Relaxed surfaces of MoMn2F7 (C2221)

Miller indices refer to the conventional cell with roughly a = 22.1 Å, b = 5.0 Å, c = 4.9 Å. A slab's termination, or an adsorbate's site, needn't be the most stable one. Unless it was free, the lattice is the bulk crystal's, which may come from another functional.

A (100) slab (14 F, 4 Mn and 2 Mo atoms), relaxed in r2SCAN with the first 8 atoms held:
20
Lattice="4.882 0 0 0 4.9538 0 0 0 23.9744" pbc="T T F"
F 3.813 0.818 10.565
F 1.069 4.136 10.565
Mn 2.441 2.477 10.698
F 1.254 1.584 12.065
F 3.628 3.37 12.065
Mo 0 0 12.181
F 3.662 0.784 13.625
F 1.221 4.17 13.625
F 3.758 1.064 7.373
F 1.124 3.89 7.373
Mn 2.441 2.477 7.536
Mn 0 0 8.798
F 1.387 1.55 9.021
F 3.495 3.404 9.021
F 1.274 1.632 15.009
F 3.608 3.321 15.009
Mo 2.441 0 15.077
Mn 0 2.477 16.222
F 3.65 0.918 16.524
F 1.232 4.036 16.524

A (110) slab (42 F, 12 Mn and 6 Mo atoms), relaxed in r2SCAN:
60
Lattice="4.882 0 0 0 11.2457 0 0 0 28.7727" pbc="T T F"
F 0.745 5.556 7.328
F 3.569 0.343 7.724
F 0.911 2.276 7.987
Mn 4.769 7.142 8.046
F 3.58 8.65 8.158
Mn 0.173 4.023 8.57
F 1.107 10.375 8.739
Mo 4.831 0.83 9.102
F 3.777 5.672 9.137
F 1.374 7.489 9.435
F 3.787 2.644 9.582
Mo 2.452 9.284 9.798
F 1.423 4.372 10.174
F 3.688 10.796 10.292
F 1.246 1.39 10.637
Mn 2.492 6.062 10.747
F 3.609 7.905 10.926
Mn 2.49 2.789 11.285
F 1.301 9.504 11.431
F 3.531 4.68 11.882
F 1.078 6.556 12.179
F 3.667 1.7 12.507
Mn 0.037 8.428 12.597
F 1.121 3.341 12.923
F 3.742 9.936 13.18
Mn 0.046 5.156 13.377
F 1.268 0.37 13.607
F 3.857 6.925 13.81
Mo 0.046 1.946 14.064
F 1.416 8.642 14.233
F 3.857 3.694 14.539
Mo 2.487 10.391 14.706
F 1.416 5.411 14.962
F 3.709 0.72 15.164
Mn 2.486 7.18 15.395
F 1.301 2.399 15.591
F 3.562 8.996 15.848
Mn 2.478 3.908 16.175
F 1.226 10.638 16.263
F 3.52 5.78 16.592
F 1.089 7.657 16.889
F 3.742 2.832 17.34
Mn 0.049 9.548 17.486
F 1.168 4.432 17.846
Mn 0.051 6.275 18.025
F 3.687 10.947 18.136
F 1.248 1.542 18.478
F 3.863 7.966 18.597
Mo 0.011 3.053 18.974
F 1.346 9.693 19.188
F 3.814 4.848 19.338
F 1.335 6.666 19.635
Mo 2.389 0.263 19.669
F 3.547 1.963 20.032
Mn 2.614 8.315 20.202
F 1.138 3.688 20.614
Mn 2.327 5.196 20.726
F 3.349 10.063 20.787
F 1.125 0.75 21.046
F 3.186 6.782 21.444

A (111) slab (42 F, 12 Mn and 6 Mo atoms, net moment 0.2 μB), relaxed in r2SCAN with the first 22 atoms held:
60
Lattice="6.9552 0 0 -1.7642 11.1065 0 0 0 25.742" pbc="T T F"
F 3.179 10.152 11.057
F 0.045 7.015 11.207
F 4.896 2.119 11.593
F 0.146 10.069 11.583
Mo -0.051 1.971 11.79
F 1.958 2.051 12.024
Mn 3.427 3.435 12.022
F 4.791 5.14 12.176
Mn -0.051 5.234 12.308
F 2.062 5.104 12.404
Mn 3.427 6.689 12.538
F 4.76 8.386 12.618
Mn -0.051 8.488 12.823
F 6.606 0.322 12.966
F 2.094 8.327 12.987
Mo 3.427 9.952 13.055
F -0.218 3.357 13.362
F 3.776 0.222 13.597
F -0.146 6.587 13.905
F 3.645 3.231 14.159
F -0.247 9.608 14.491
F 3.573 6.471 14.641
F 3.193 4.142 7.351
F 2.392 0.55 7.798
F 3.521 7.687 7.951
F 1.082 2.779 8.349
Mo 3.082 2.455 8.521
F 5.139 2.553 8.494
Mn 3.255 5.791 8.631
Mn -0.412 4.011 8.709
F 1.105 5.775 8.655
F 5.455 5.767 8.792
Mn -0.093 7.324 9.199
F 1.335 9.006 9.163
F -1.294 9.063 9.322
Mn 3.466 8.893 9.536
Mo 0.123 10.675 9.647
F 3.317 4.02 9.891
F 3.252 1.015 9.991
F 0.326 0.799 10.134
F 3.27 7.036 10.467
F 0.056 3.8 10.723
F 1.443 1.64 15.007
F 3.628 9.472 15.009
Mo 3.457 1.46 15.264
F 5.48 1.577 15.498
Mn -0.011 2.911 15.471
F 1.303 4.605 15.706
F 5.661 4.591 15.92
Mn 3.486 4.695 15.915
Mn 0.025 6.212 15.939
F 1.386 7.79 16.046
Mn 3.508 7.902 16.246
F 1.439 10.926 16.445
F 5.652 7.731 16.467
Mo 0.012 9.435 16.565
F 3.264 2.841 16.735
F -1.424 10.641 16.938
F 3.386 6.194 17.25
F 0.491 8.95 18.355

A (011) slab (84 F, 24 Mn and 12 Mo atoms, net moment 1.8 μB), relaxed in r2SCAN with the first 66 atoms held:
120
Lattice="6.9552 0 0 0 21.9391 0 0 0 27.2832" pbc="T T F"
Mo 0 12.414 11.034
Mn 3.478 13.896 11.034
Mn 0 15.718 11.034
Mn 3.478 17.191 11.034
Mn 0 19.012 11.034
Mo 3.478 20.495 11.034
F 1.365 17.304 11.149
F 1.333 14.029 11.221
F 1.517 1.56 11.3
F 1.469 20.38 11.252
F 1.618 4.635 11.406
F 1.546 7.91 11.437
F 1.415 10.97 11.353
F 3.573 15.604 12.4
F 3.645 18.879 12.369
F 3.776 0 12.453
F 3.674 12.529 12.506
F 3.858 3.06 12.585
F 3.722 9.41 12.554
F 3.826 6.335 12.657
Mo 5.191 1.444 12.772
Mn 1.713 2.927 12.772
Mn 5.191 4.748 12.772
Mn 1.713 6.221 12.772
Mn 5.191 8.043 12.772
Mo 1.713 9.525 12.772
F 6.556 6.335 12.888
F 6.524 3.06 12.959
F 6.66 9.41 12.99
F 6.708 12.529 13.039
F 6.606 0 13.092
F 6.809 15.604 13.145
F 6.737 18.879 13.176
F 1.809 4.635 14.139
F 1.881 7.91 14.108
F 1.91 1.56 14.244
F 2.012 10.97 14.192
F 2.094 14.029 14.324
F 1.958 20.38 14.293
F 2.062 17.304 14.395
Mo 3.427 12.414 14.511
Mn 6.904 13.896 14.511
Mn 3.427 15.718 14.511
Mn 6.904 17.191 14.511
Mn 3.427 19.012 14.511
Mo 6.904 20.495 14.511
F 4.791 17.304 14.627
F 4.76 14.029 14.698
F 4.896 20.38 14.729
F 4.944 1.56 14.777
F 4.842 10.97 14.83
F 5.045 4.635 14.883
F 4.973 7.91 14.914
F 0.117 18.879 15.846
F 0.248 0 15.93
F 0.045 15.604 15.877
F 0.194 9.41 16.031
F 0.146 12.529 15.983
F 0.33 3.06 16.063
F 0.298 6.335 16.134
Mo 1.663 1.444 16.25
Mn 5.14 2.927 16.25
Mn 1.663 4.748 16.25
Mn 5.14 6.221 16.25
Mn 1.663 8.043 16.25
Mo 5.14 9.525 16.25
F 2.317 1.627 7.455
F 5.194 7.885 7.994
F 5.147 4.492 8.081
F 0.404 0.149 9.009
F 0.416 9.32 9.05
F 0.49 3.091 9.068
Mn 5.322 6.201 9.15
F 0.542 6.285 9.085
F 0.269 12.443 9.107
Mo 1.786 1.41 9.265
F 3.133 6.297 9.309
Mo 5.347 9.474 9.266
Mn 5.293 3.012 9.378
Mn 1.826 4.696 9.37
Mn 1.861 7.998 9.354
F 3.299 9.389 9.382
F 3.148 3.08 9.555
F 3.225 21.932 9.596
F 3.292 18.864 9.822
F 3.334 15.476 9.858
F 5.42 1.59 10.749
F 5.421 4.683 10.705
F 5.386 7.781 10.65
F 5.493 11.016 10.651
F 5.64 14.084 10.806
F 5.687 17.294 10.798
F 5.503 20.334 10.802
F 2.977 3.115 16.477
F 2.931 6.324 16.486
F 3.115 9.365 16.482
F 3.198 12.56 16.534
F 3.125 0.046 16.632
F 3.197 15.653 16.578
F 3.232 18.75 16.633
F 5.284 4.506 17.425
F 5.325 7.895 17.461
F 5.392 10.962 17.687
F 5.469 14.049 17.728
Mn 3.324 13.981 17.906
Mn 6.792 15.665 17.913
Mn 6.757 18.968 17.929
F 5.319 20.359 17.901
Mo 6.832 12.379 18.018
F 5.485 17.267 17.974
Mo 3.271 20.444 18.017
Mn 3.296 17.17 18.133
F 1.394 1.474 18.176
F 1.173 14.061 18.215
F 1.121 17.255 18.199
F 1.247 20.289 18.233
F 1.258 11.119 18.274
F 3.471 15.462 19.202
F 3.423 18.854 19.289
F 6.301 12.597 19.828
